Relaxed structures from a DFT study of interstitial C in SiC (P63mc)

They can include metastable forms and reference structures, such as a clean host or a free molecule. Learned potentials proposed many of the starting structures, and made any amorphous part.

A periodic cell (C201Si200, charge +2), relaxed in r2SCAN:
401
Lattice="15.3893 0 0 -7.6947 13.3275 0 0 0 20.1545" pbc="T T T"
C 0.001 0.002 1.887
C 3.071 0.009 1.872
C 6.168 0.012 1.871
C 9.239 0.003 1.884
C 12.314 0.002 1.888
C -1.538 2.667 1.888
C 1.539 2.667 1.888
C 4.617 2.668 1.886
C 7.7 2.671 1.884
C 10.775 2.667 1.888
C -3.076 5.331 1.887
C 0.001 5.331 1.888
C 3.078 5.332 1.888
C 6.156 5.332 1.888
C 9.236 5.333 1.887
C -4.616 7.995 1.885
C -1.535 7.986 1.872
C 1.541 7.996 1.886
C 4.618 7.997 1.888
C 7.695 7.997 1.888
C -6.157 10.664 1.885
C -3.071 10.666 1.892
C 0.016 10.667 1.871
C 3.084 10.664 1.884
C 6.158 10.663 1.887
Si 0 1.779 2.515
Si 3.077 1.784 2.512
Si 6.161 1.791 2.505
Si 9.237 1.781 2.513
Si 12.313 1.778 2.516
Si -1.538 4.442 2.515
Si 1.54 4.444 2.515
Si 4.617 4.445 2.515
Si 7.696 4.447 2.512
Si 10.773 4.443 2.515
Si -3.076 7.104 2.507
Si 0.006 7.104 2.512
Si 3.08 7.107 2.515
Si 6.155 7.108 2.515
Si 9.23 7.107 2.512
Si -4.63 9.767 2.487
Si -1.506 9.758 2.455
Si 1.553 9.772 2.505
Si 4.621 9.773 2.512
Si 7.692 9.772 2.512
Si -6.158 12.443 2.507
Si 0.009 12.445 2.501
Si 3.083 12.441 2.513
Si 6.156 12.44 2.515
Si -3.075 12.476 2.455
C 0 1.778 4.415
C 3.078 1.777 4.416
C 6.163 1.794 4.405
C 9.236 1.781 4.412
C 12.313 1.778 4.415
C -1.539 4.443 4.415
C 1.539 4.443 4.413
C 4.615 4.443 4.414
C 7.695 4.45 4.41
C 10.773 4.445 4.414
C -3.077 7.108 4.411
C -0.001 7.108 4.416
C 3.077 7.107 4.414
C 6.155 7.108 4.414
C 9.235 7.114 4.414
C -4.604 9.781 4.414
C -1.485 9.752 4.359
C 1.557 9.772 4.405
C 4.623 9.771 4.41
C 7.7 9.773 4.414
C -6.156 12.441 4.411
C 0.006 12.443 4.406
C 3.082 12.44 4.412
C 6.157 12.439 4.414
C -3.07 12.497 4.359
Si -3.021 10.695 4.698
Si 3.065 0.006 5.024
Si 6.181 0.033 5.01
Si 9.246 0.008 5.032
Si 12.314 0.003 5.036
Si 15.383 0.004 5.034
Si -1.539 2.666 5.036
Si 1.536 2.669 5.033
Si 4.617 2.67 5.035
Si 7.703 2.678 5.03
Si 10.776 2.667 5.036
Si 0.001 5.327 5.033
Si 3.077 5.331 5.036
Si 6.154 5.332 5.035
Si 9.232 5.33 5.032
Si 12.312 5.324 5.034
Si -1.541 7.983 5.024
Si 1.542 7.995 5.035
Si 4.616 7.995 5.035
Si 7.69 7.994 5.035
Si 10.776 7.983 5.027
Si 0.041 10.668 5.01
Si 3.093 10.663 5.03
Si 6.154 10.662 5.032
Si 9.224 10.672 5.027
C -2.63 10.921 6.543
C 9.243 0.006 6.927
C 12.314 0 6.927
C 15.384 0 6.929
C 6.187 0.067 6.913
C -1.538 2.666 6.927
C 1.538 2.668 6.925
C 4.612 2.659 6.927
C 7.7 2.684 6.922
C 10.773 2.668 6.927
C 0.002 5.329 6.925
C 3.074 5.329 6.927
C 6.147 5.327 6.926
C 9.216 5.317 6.924
C 12.308 5.327 6.929
C 10.722 7.939 6.926
C -1.554 8.003 6.931
C 1.531 7.996 6.927
C 4.608 7.992 6.926
C 7.677 7.987 6.928
C 9.158 10.648 6.926
C 0.073 10.656 6.913
C 3.096 10.658 6.922
C 6.134 10.655 6.924
C -4.619 13.311 6.931
C -3.529 10.402 7.262
Si 1.52 0.908 7.563
Si 4.616 0.897 7.575
Si 7.732 0.937 7.563
Si 10.783 0.895 7.56
Si 13.845 0.893 7.561
Si 12.313 3.547 7.561
Si -0.003 3.553 7.561
Si 3.076 3.557 7.561
Si 6.152 3.556 7.561
Si 9.234 3.553 7.561
Si -1.531 6.194 7.563
Si 1.54 6.217 7.561
Si 4.611 6.217 7.56
Si 7.681 6.209 7.562
Si 10.744 6.163 7.565
Si 0.007 8.881 7.575
Si 3.077 8.882 7.561
Si 6.14 8.879 7.562
Si 9.194 8.863 7.575
Si 1.599 11.559 7.563
Si 4.616 11.552 7.561
Si 7.631 11.554 7.565
Si -1.276 11.703 7.591
Si -3.135 8.612 7.683
Si -4.882 11.638 7.683
C -1.533 11.554 9.43
C 1.534 0.891 9.457
C 4.613 0.886 9.462
C 7.697 0.892 9.454
C 10.773 0.889 9.454
C 13.848 0.889 9.455
C -0.002 3.553 9.455
C 3.075 3.553 9.455
C 6.153 3.552 9.454
C 9.232 3.552 9.455
C 12.31 3.552 9.455
C -1.54 6.215 9.457
C 1.537 6.218 9.455
C 4.613 6.218 9.454
C 7.69 6.216 9.456
C 10.764 6.21 9.458
C -3.083 8.849 9.512
C -0.004 8.884 9.462
C 3.075 8.885 9.454
C 6.15 8.883 9.456
C 9.227 8.882 9.465
C 7.682 11.549 9.458
C -4.651 11.564 9.512
C 1.543 11.551 9.454
C 4.613 11.551 9.455
Si 3.069 0.03 10.113
Si 6.157 0.016 10.09
Si 9.239 0.003 10.084
Si 12.31 0 10.083
Si 15.38 0.002 10.087
Si 1.536 2.672 10.085
Si 4.615 2.673 10.085
Si 7.693 2.671 10.085
Si 10.772 2.665 10.083
Si 13.849 2.665 10.083
Si 0.003 5.326 10.085
Si 3.077 5.331 10.082
Si 6.15 5.329 10.082
Si 9.223 5.323 10.088
Si 12.309 5.323 10.087
Si -1.518 7.975 10.113
Si 1.544 7.991 10.085
Si 4.612 7.993 10.082
Si 7.679 7.988 10.088
Si 10.742 7.972 10.116
Si 9.196 10.648 10.116
Si -3.081 10.661 10.082
Si 0.014 10.656 10.09
Si 3.081 10.659 10.085
Si 6.143 10.658 10.088
C 3.075 0.004 11.983
C 9.233 0 11.967
C 12.31 0 11.968
C 15.387 -0.001 11.97
C 1.537 2.665 11.969
C 4.615 2.665 11.969
C 7.693 2.665 11.969
C 10.771 2.665 11.968
C 13.849 2.665 11.968
C -0.001 5.33 11.969
C 3.076 5.33 11.968
C 6.153 5.329 11.968
C 9.229 5.329 11.971
C 12.309 5.33 11.97
C -1.537 7.992 11.983
C 1.537 7.995 11.969
C 4.614 7.995 11.968
C 7.689 7.994 11.972
C 10.765 7.991 11.985
C -3.077 10.663 11.958
C -0.002 10.663 11.967
C 3.076 10.661 11.969
C 6.151 10.66 11.971
C 9.224 10.659 11.985
C -1.539 13.326 11.967
Si -0.003 1.778 12.602
Si 3.075 1.784 12.609
Si 6.154 1.78 12.602
Si 9.233 1.778 12.601
Si 12.31 1.777 12.601
Si -1.54 4.44 12.602
Si 1.538 4.442 12.602
Si 4.614 4.444 12.602
Si 7.69 4.441 12.603
Si 10.77 4.44 12.603
Si -3.08 7.101 12.61
Si 0.005 7.103 12.609
Si 3.077 7.106 12.602
Si 6.15 7.105 12.603
Si 9.223 7.102 12.611
Si -4.621 9.771 12.606
Si -1.537 9.772 12.604
Si 1.541 9.771 12.602
Si 4.613 9.771 12.603
Si 7.683 9.768 12.611
Si -6.163 12.441 12.61
Si -3.078 12.442 12.604
Si 0.003 12.441 12.602
Si 3.078 12.439 12.601
Si 6.152 12.438 12.603
C -0.001 1.777 14.494
C 3.077 1.779 14.498
C 6.155 1.777 14.493
C 9.233 1.777 14.493
C 12.311 1.777 14.493
C -1.54 4.442 14.494
C 1.538 4.442 14.494
C 4.616 4.443 14.494
C 7.693 4.442 14.495
C 10.771 4.442 14.494
C -3.079 7.107 14.497
C 0.001 7.107 14.498
C 3.077 7.107 14.494
C 6.153 7.107 14.495
C 9.23 7.107 14.499
C -4.617 9.774 14.494
C -1.54 9.774 14.493
C 1.538 9.773 14.493
C 4.615 9.772 14.495
C 7.692 9.772 14.499
C -6.158 12.439 14.497
C -3.078 12.438 14.493
C 0 12.439 14.492
C 3.077 12.439 14.493
C 6.154 12.438 14.494
Si 3.076 0.001 15.118
Si 6.156 0.001 15.116
Si 9.235 0.001 15.115
Si 12.311 0 15.117
Si 15.386 0.001 15.119
Si -1.54 2.665 15.118
Si 1.537 2.667 15.119
Si 4.616 2.667 15.118
Si 7.694 2.666 15.117
Si 10.772 2.665 15.117
Si 0 5.329 15.119
Si 3.077 5.331 15.118
Si 6.154 5.331 15.119
Si 9.232 5.329 15.12
Si 12.31 5.328 15.119
Si -1.539 7.995 15.118
Si 1.54 7.996 15.118
Si 4.615 7.996 15.119
Si 7.691 7.995 15.122
Si 10.771 7.995 15.119
Si -3.078 10.662 15.118
Si 0.001 10.663 15.116
Si 3.078 10.662 15.117
Si 6.153 10.662 15.12
Si 9.231 10.662 15.119
C -0.001 0 17.005
C 3.078 0.001 17.005
C 6.156 0.001 17.003
C 9.235 0.001 17.002
C 12.312 0 17.005
C -1.539 2.666 17.006
C 1.538 2.667 17.005
C 4.617 2.667 17.005
C 7.695 2.667 17.004
C 10.773 2.666 17.005
C -3.078 5.33 17.005
C 0 5.33 17.005
C 3.078 5.331 17.005
C 6.155 5.331 17.006
C 9.233 5.331 17.007
C -4.617 7.997 17.006
C -1.539 7.997 17.005
C 1.54 7.997 17.005
C 4.617 7.997 17.006
C 7.694 7.996 17.008
C -6.156 10.662 17.006
C -3.078 10.663 17.004
C 0.001 10.663 17.003
C 3.079 10.662 17.004
C 6.155 10.662 17.007
Si 1.537 0.89 17.631
Si 4.617 0.891 17.63
Si 7.697 0.891 17.629
Si 10.774 0.89 17.633
Si 13.85 0.889 17.634
Si -0.001 3.554 17.635
Si 3.078 3.555 17.634
Si 6.156 3.555 17.634
Si 9.235 3.554 17.634
Si 12.312 3.554 17.634
Si -1.539 6.217 17.631
Si 1.539 6.219 17.634
Si 4.617 6.22 17.635
Si 7.694 6.219 17.636
Si 10.772 6.219 17.633
Si -3.078 8.885 17.631
Si 0.002 8.885 17.63
Si 3.079 8.885 17.634
Si 6.155 8.885 17.636
Si 9.232 8.885 17.634
Si -4.617 11.551 17.631
Si -1.538 11.552 17.629
Si 1.542 11.552 17.629
Si 4.617 11.552 17.634
Si 7.694 11.551 17.633
C 1.537 0.891 19.526
C 4.618 0.891 19.526
C 7.7 0.892 19.524
C 10.775 0.89 19.529
C 13.851 0.89 19.53
C 0 3.555 19.531
C 3.078 3.555 19.53
C 6.157 3.555 19.53
C 9.236 3.556 19.53
C 12.313 3.554 19.53
C -1.538 6.217 19.526
C 1.539 6.22 19.53
C 4.617 6.22 19.531
C 7.695 6.22 19.531
C 10.774 6.22 19.53
C -3.077 8.886 19.529
C 0.002 8.885 19.526
C 3.079 8.886 19.53
C 6.156 8.886 19.531
C 9.234 8.886 19.53
C -4.616 11.552 19.529
C -1.536 11.553 19.527
C 1.544 11.554 19.524
C 4.619 11.552 19.53
C 7.695 11.552 19.53
Si -0.001 0.002 20.148
Si 3.074 0.006 20.135
Si 6.162 0.007 20.134
Si 9.238 0.003 20.146
Si 1.539 2.668 20.149
Si 4.617 2.669 20.147
Si 7.698 2.669 20.147
Si -3.077 5.33 20.148
Si 0.002 5.331 20.149
Si 9.234 5.332 20.15
Si -4.617 7.995 20.143
Si -1.536 7.991 20.135
Si 1.542 7.996 20.147
Si 7.694 7.996 20.15
Si -6.158 10.663 20.143
Si -3.076 10.664 20.137
Si 0.009 10.665 20.134
Si 3.082 10.663 20.147
Si 6.156 10.663 20.15
Si 12.313 0.001 20.15
Si -1.538 2.666 20.151
Si 10.774 2.667 20.15
Si 3.079 5.332 20.151
Si 6.156 5.332 20.151
Si 4.617 7.996 20.151

A periodic cell (C201Si200, charge +1, net moment 1 μB), relaxed in r2SCAN:
401
Lattice="15.3893 0 0 -7.6947 13.3275 0 0 0 20.1545" pbc="T T T"
Si 12.311 0 -0.002
Si 1.535 2.669 -0.001
Si 4.612 2.665 -0.001
Si 10.77 2.663 -0.002
Si 13.846 2.669 -0.001
Si -3.084 5.343 0
Si -0.005 5.333 0.002
Si 3.07 5.331 -0.001
Si -1.554 7.991 0.008
Si 1.53 7.998 -0.002
Si 0 10.665 0
C 10.31 7.732 1.492
C 0.002 0.001 1.886
C 3.083 0.01 1.89
C 6.178 0.023 1.885
C 9.245 0.001 1.888
C 7.684 2.637 1.884
C -1.54 2.666 1.889
C 1.536 2.668 1.889
C 4.614 2.664 1.89
C 10.778 2.663 1.89
C 9.183 5.22 1.875
C -0.001 5.334 1.895
C 3.072 5.331 1.89
C 6.143 5.32 1.888
C -3.087 5.355 1.908
C -1.479 8.007 1.905
C 1.556 8.002 1.889
C 4.601 7.997 1.884
C 7.631 7.99 1.87
C -6.126 10.652 1.883
C 0.02 10.671 1.892
C 3.09 10.664 1.888
C 6.173 10.656 1.887
C -3.006 10.759 1.886
C 4.624 13.325 1.888
C -4.168 8.26 2.277
Si 0.001 1.778 2.522
Si 3.075 1.785 2.522
Si 6.155 1.778 2.522
Si 9.236 1.772 2.521
Si 12.314 1.771 2.522
Si -1.533 4.431 2.529
Si 1.538 4.441 2.523
Si 4.605 4.437 2.52
Si 7.655 4.382 2.522
Si 10.767 4.429 2.536
Si 9.02 6.933 2.515
Si 0.049 7.11 2.531
Si 3.078 7.107 2.522
Si 6.109 7.098 2.518
Si -1.506 9.797 2.536
Si 1.555 9.779 2.523
Si 4.625 9.773 2.519
Si 7.708 9.765 2.526
Si 0.013 12.449 2.522
Si 3.086 12.439 2.52
Si 6.161 12.436 2.519
Si -6.155 12.455 2.518
Si -3.041 12.504 2.524
Si -4.52 10.017 2.609
Si -2.866 7.046 2.685
C 0.004 1.775 4.417
C 3.08 1.779 4.416
C 6.159 1.78 4.417
C 9.238 1.776 4.417
C 12.317 1.774 4.417
C -1.529 4.433 4.424
C 1.543 4.441 4.418
C 4.617 4.441 4.415
C 7.693 4.435 4.416
C 10.782 4.44 4.428
C 0.022 7.108 4.426
C 3.087 7.107 4.417
C 6.159 7.105 4.412
C 9.242 7.094 4.377
C -1.529 9.773 4.431
C 1.549 9.774 4.418
C 4.625 9.772 4.414
C 7.709 9.771 4.417
C -6.151 12.442 4.414
C 0.007 12.442 4.418
C 3.084 12.438 4.416
C 6.163 12.436 4.414
C -3.064 12.454 4.42
C -3.011 7.073 4.521
C -4.6 9.817 4.464
Si 0.003 0.001 5.042
Si 3.084 0.006 5.044
Si 6.168 0.009 5.048
Si 9.241 0 5.042
Si -1.532 2.657 5.046
Si 1.542 2.665 5.043
Si 4.619 2.666 5.042
Si 7.698 2.66 5.046
Si 10.777 2.657 5.046
Si 0.01 5.328 5.049
Si 3.081 5.33 5.042
Si 6.155 5.326 5.041
Si 9.238 5.316 5.045
Si -4.595 7.995 5.017
Si 1.556 7.999 5.049
Si 4.622 7.997 5.042
Si 7.699 7.994 5.036
Si 0.015 10.667 5.048
Si 3.087 10.663 5.042
Si 6.161 10.661 5.04
Si 4.622 13.324 5.041
Si -3.059 5.298 5.089
Si -1.495 8.002 5.089
Si -6.161 10.678 5.063
Si -3.048 10.686 5.072
C 0.004 -0.001 6.929
C 3.082 0.001 6.93
C 6.163 0.002 6.934
C 9.239 0 6.93
C -1.535 2.662 6.933
C 1.542 2.665 6.93
C 4.62 2.665 6.929
C 7.699 2.664 6.931
C 10.777 2.662 6.932
C 0.004 5.331 6.934
C 3.081 5.331 6.929
C 6.158 5.33 6.927
C 9.237 5.33 6.927
C -4.613 7.995 6.913
C 1.547 7.998 6.935
C 4.623 7.996 6.928
C 7.702 7.993 6.921
C -6.154 10.665 6.94
C -3.066 10.668 6.946
C 0.009 10.664 6.935
C 3.085 10.662 6.929
C 6.162 10.661 6.927
C 4.622 13.326 6.929
C 12.318 5.317 6.958
C -1.521 8.002 6.959
Si 1.542 0.889 7.561
Si 4.622 0.89 7.562
Si 7.701 0.889 7.564
Si 10.777 0.885 7.562
Si 13.855 0.886 7.562
Si 12.315 3.543 7.576
Si 0.004 3.552 7.564
Si 3.081 3.554 7.561
Si 6.158 3.553 7.56
Si 9.238 3.551 7.562
Si -1.531 6.217 7.575
Si 1.544 6.22 7.564
Si 4.62 6.219 7.56
Si 7.697 6.217 7.558
Si 10.776 6.218 7.561
Si -3.072 8.886 7.564
Si 0.015 8.891 7.577
Si 3.085 8.886 7.563
Si 6.161 8.884 7.557
Si 9.239 8.883 7.557
Si 4.622 11.55 7.56
Si -4.612 11.555 7.567
Si -1.526 11.555 7.572
Si 1.547 11.552 7.563
Si 7.695 11.552 7.565
C 1.541 0.889 9.455
C 4.62 0.889 9.455
C 7.698 0.888 9.457
C 10.775 0.887 9.456
C 13.852 0.887 9.455
C 12.313 3.549 9.464
C 0.001 3.554 9.457
C 3.079 3.554 9.455
C 6.157 3.553 9.453
C 9.236 3.553 9.454
C -1.536 6.219 9.463
C 1.541 6.22 9.457
C 4.618 6.219 9.453
C 7.696 6.219 9.451
C 10.774 6.22 9.454
C -3.077 8.885 9.456
C 0.006 8.888 9.465
C 3.081 8.886 9.456
C 6.159 8.884 9.451
C 9.236 8.884 9.451
C -4.614 11.552 9.457
C -1.533 11.552 9.461
C 1.543 11.551 9.457
C 4.62 11.55 9.454
C 7.696 11.551 9.456
Si 0.001 0.001 10.078
Si 3.08 0.002 10.078
Si 6.159 0.002 10.081
Si 9.236 0 10.08
Si 12.314 -0.001 10.078
Si -1.536 2.663 10.082
Si 1.541 2.666 10.079
Si 4.618 2.666 10.077
Si 7.696 2.665 10.077
Si 10.773 2.663 10.081
Si -3.077 5.329 10.08
Si 0.003 5.33 10.082
Si 3.079 5.331 10.078
Si 6.156 5.33 10.075
Si 9.234 5.33 10.076
Si -4.616 7.996 10.077
Si -1.536 7.998 10.081
Si 1.543 7.997 10.083
Si 4.619 7.996 10.076
Si 7.696 7.996 10.074
Si -6.154 10.662 10.076
Si -3.075 10.663 10.079
Si 0.005 10.664 10.085
Si 3.081 10.662 10.079
Si 6.157 10.662 10.076
C -0.001 0.002 11.965
C 3.078 0.002 11.965
C 6.156 0.001 11.968
C 9.233 0 11.968
C 12.311 0 11.966
C -1.539 2.665 11.968
C 1.538 2.666 11.967
C 4.616 2.666 11.966
C 7.694 2.665 11.965
C 10.771 2.664 11.968
C -3.079 5.331 11.967
C 0 5.331 11.969
C 3.077 5.331 11.966
C 6.154 5.33 11.962
C 9.232 5.33 11.963
C -4.618 7.997 11.964
C -1.54 7.998 11.968
C 1.539 7.997 11.97
C 4.615 7.997 11.963
C 7.693 7.996 11.961
C -6.156 10.663 11.963
C -3.077 10.663 11.966
C 0.001 10.663 11.971
C 3.078 10.662 11.967
C 6.154 10.662 11.964
Si -0.001 1.778 12.597
Si 3.077 1.778 12.596
Si 6.154 1.777 12.595
Si 9.232 1.776 12.597
Si 12.311 1.776 12.597
Si -1.539 4.442 12.595
Si 1.538 4.443 12.597
Si 4.615 4.442 12.594
Si 7.691 4.441 12.591
Si 10.771 4.441 12.593
Si -3.079 7.109 12.593
Si -0.001 7.108 12.597
Si 3.076 7.108 12.596
Si 6.151 7.106 12.588
Si 9.232 7.107 12.589
Si -4.617 9.774 12.591
Si -1.539 9.775 12.597
Si 1.539 9.774 12.598
Si 4.616 9.773 12.594
Si 7.692 9.774 12.589
Si -6.157 12.443 12.59
Si -3.079 12.44 12.595
Si 0 12.44 12.598
Si 3.078 12.439 12.597
Si 6.155 12.44 12.594
C -0.003 1.779 14.493
C 3.074 1.779 14.491
C 6.151 1.777 14.49
C 9.231 1.777 14.492
C 12.309 1.777 14.492
C -1.54 4.442 14.489
C 1.535 4.444 14.493
C 4.611 4.442 14.49
C 7.687 4.44 14.485
C 10.769 4.442 14.488
C -3.082 7.109 14.49
C -0.005 7.109 14.494
C 3.072 7.108 14.492
C 6.146 7.105 14.481
C 9.228 7.107 14.484
C -4.62 9.776 14.486
C -1.542 9.775 14.493
C 1.536 9.774 14.494
C 4.613 9.773 14.49
C 7.69 9.775 14.483
C -6.159 12.447 14.482
C -3.081 12.44 14.491
C -0.002 12.44 14.494
C 3.076 12.439 14.492
C 6.153 12.44 14.49
Si 3.074 0.003 15.11
Si 6.153 0.001 15.112
Si 9.232 0 15.114
Si 12.309 0 15.113
Si 15.386 0.003 15.111
Si 1.535 2.667 15.114
Si 4.613 2.666 15.113
Si 7.689 2.664 15.109
Si 10.77 2.665 15.111
Si 13.847 2.666 15.114
Si -0.004 5.332 15.114
Si 3.073 5.331 15.114
Si 6.148 5.33 15.107
Si 9.224 5.327 15.098
Si 12.311 5.329 15.102
Si -1.543 7.998 15.111
Si 1.534 7.997 15.115
Si 4.609 7.996 15.109
Si 7.681 7.993 15.092
Si 10.767 7.998 15.1
Si -6.161 10.673 15.093
Si -3.081 10.664 15.108
Si -0.002 10.663 15.114
Si 3.075 10.663 15.113
Si 6.152 10.663 15.108
C 3.073 0.004 17.001
C 6.151 0 17.002
C 9.231 0 17.003
C 12.309 0.001 17.004
C 15.384 0.005 17.002
C 1.533 2.668 17.005
C 4.611 2.666 17.003
C 7.687 2.662 16.999
C 10.77 2.665 17.002
C 13.845 2.668 17.006
C -0.007 5.333 17.006
C 3.07 5.331 17.004
C 6.146 5.329 16.999
C 9.218 5.322 16.986
C 12.311 5.328 16.99
C -1.547 7.998 17.005
C 1.53 7.997 17.006
C 4.605 7.995 16.999
C 7.67 7.991 16.975
C 10.757 7.998 17
C -6.164 10.681 16.975
C -3.083 10.666 17.001
C -0.004 10.662 17.005
C 3.074 10.663 17.004
C 6.151 10.664 16.999
Si 1.534 0.892 17.632
Si 4.613 0.89 17.632
Si 7.691 0.886 17.629
Si 10.77 0.888 17.633
Si 13.846 0.892 17.633
Si 9.225 3.543 17.623
Si -0.005 3.556 17.635
Si 3.073 3.555 17.634
Si 6.149 3.552 17.63
Si 12.307 3.555 17.634
Si -1.546 6.221 17.631
Si 1.532 6.221 17.635
Si 4.608 6.219 17.63
Si 7.683 6.217 17.617
Si 10.762 6.195 17.584
Si -3.081 8.894 17.618
Si -0.007 8.887 17.636
Si 3.069 8.886 17.631
Si 6.138 8.887 17.62
Si 9.189 8.908 17.562
Si -4.622 11.556 17.622
Si -1.54 11.553 17.63
Si 1.537 11.551 17.633
Si 4.613 11.552 17.632
Si 7.687 11.558 17.625
C 9.148 8.926 19.432
C 1.536 0.892 19.53
C 4.615 0.889 19.529
C 7.693 0.882 19.524
C 10.773 0.888 19.53
C 13.847 0.894 19.53
C 9.224 3.535 19.518
C -0.005 3.558 19.533
C 3.073 3.555 19.531
C 6.151 3.55 19.528
C 12.305 3.564 19.538
C -1.549 6.223 19.534
C 1.531 6.221 19.533
C 4.608 6.219 19.528
C 7.684 6.216 19.521
C 10.751 6.179 19.477
C -3.113 8.884 19.539
C -0.019 8.885 19.537
C 3.064 8.887 19.527
C 6.129 8.887 19.518
C -1.541 11.549 19.527
C 1.538 11.55 19.53
C -4.621 11.556 19.523
C 4.616 11.552 19.53
C 7.69 11.558 19.528
Si 10.666 7.993 19.871
Si -0.004 0.007 20.15
Si 7.685 2.652 20.148
Si 6.142 5.325 20.149
Si 9.208 5.297 20.132
Si 4.598 7.996 20.147
Si 7.655 7.996 20.122
Si -6.16 10.674 20.132
Si 6.153 10.663 20.149
Si 3.076 0.008 20.151
Si 6.157 0.002 20.15
Si 9.235 -0.001 20.152
Si -3.083 10.68 20.15
Si 3.077 10.663 20.152
